Relaxed crystal structures

Hf3Re2Ag (P4/mmm), relaxed in r2SCAN:
{"group": "P4/mmm", "cell": {"a": 3.287, "c": 10.176}, "sites": [["Hf", "1a", 0, 0, 0], ["Hf", "2g", 0, 0, 0.3122], ["Re", "2h", 0.5, 0.5, 0.1651], ["Ag", "1d", 0.5, 0.5, 0.5]]}
